Relaxed structures: Fm-3m Al(110) on Amm2 KNbO3(010)

2 cells of Al(110) on 1 of KNbO3(010), with [001] along [100]; the film is strained by +1.4% and −0.3% in the plane and −0.1% along its normal. The learned potential PET-MAD placed the film on the substrate, for up to three pairs of terminations. DFT then relaxed up to 6 Å on each side of the interface, with the rest of the substrate held and the rest of the film rigid, and the same atoms of each slab alone.

The interface (Al18K7Nb7O21), relaxed in r2SCAN+rVV10:
53
Lattice="3.9654 0 0 0 5.7014 0 0 0 46.08" pbc="T T F"
O 1.984 1.568 6.714
K 0.002 0.03 7.679
O 0 3.104 7.969
Nb 1.982 2.7 8.068
O 1.983 4.515 9.299
O 1.982 1.567 9.502
O 3.964 0.091 10.839
Nb 1.997 5.601 10.816
K 0.003 2.858 10.864
O 1.983 4.355 12.231
O 1.983 1.504 12.257
Nb 1.983 2.756 13.665
O 0 2.938 13.665
K 0 5.684 13.665
O 1.983 1.504 15.073
O 1.983 4.355 15.098
O 0 0.087 16.506
K 0 2.833 16.506
Nb 1.983 5.606 16.506
O 1.983 1.504 17.94
O 1.983 4.355 17.914
Nb 1.983 2.756 19.348
O 0 2.938 19.348
K 0 5.684 19.348
O 1.981 1.462 20.776
O 1.982 4.321 20.862
K 0.005 2.879 22.136
Nb 1.982 5.667 22.163
O 3.963 0.085 22.253
O 1.984 1.636 23.558
O 1.972 4.538 23.791
Nb 2.021 2.877 24.885
O 3.956 3.091 25.038
K 0.004 0.13 25.246
O 1.964 1.693 26.388
Al 1.963 1.69 28.137
Al 1.965 4.537 28.264
Al 3.947 0.286 29.488
Al 3.947 3.092 29.498
Al 1.965 1.686 31
Al 1.965 4.542 30.985
Al 3.948 0.242 32.395
Al 3.948 3.127 32.394
Al 1.965 1.68 33.885
Al 1.965 4.53 33.885
Al 3.946 0.251 35.317
Al 3.946 3.102 35.317
Al 1.964 1.675 36.686
Al 1.964 4.525 36.686
Al 3.947 0.242 38.151
Al 3.947 3.093 38.151
Al 1.964 1.666 39.459
Al 1.964 4.516 39.459

The strained slab of Fm-3m Al(110) alone (Al18), relaxed in r2SCAN+rVV10:
18
Lattice="3.9654 0 0 0 5.7014 0 0 0 25.6" pbc="T T F"
Al 1.97 1.695 7.151
Al 1.97 4.546 7.151
Al 3.952 0.27 8.44
Al 3.952 3.121 8.44
Al 1.97 1.697 9.919
Al 1.97 4.547 9.919
Al 3.953 0.272 11.317
Al 3.953 3.123 11.317
Al 1.97 1.699 12.794
Al 1.97 4.55 12.794
Al 3.951 0.271 14.226
Al 3.951 3.122 14.226
Al 1.969 1.694 15.595
Al 1.969 4.545 15.595
Al 3.952 0.262 17.06
Al 3.952 3.112 17.06
Al 1.969 1.685 18.368
Al 1.969 4.536 18.368
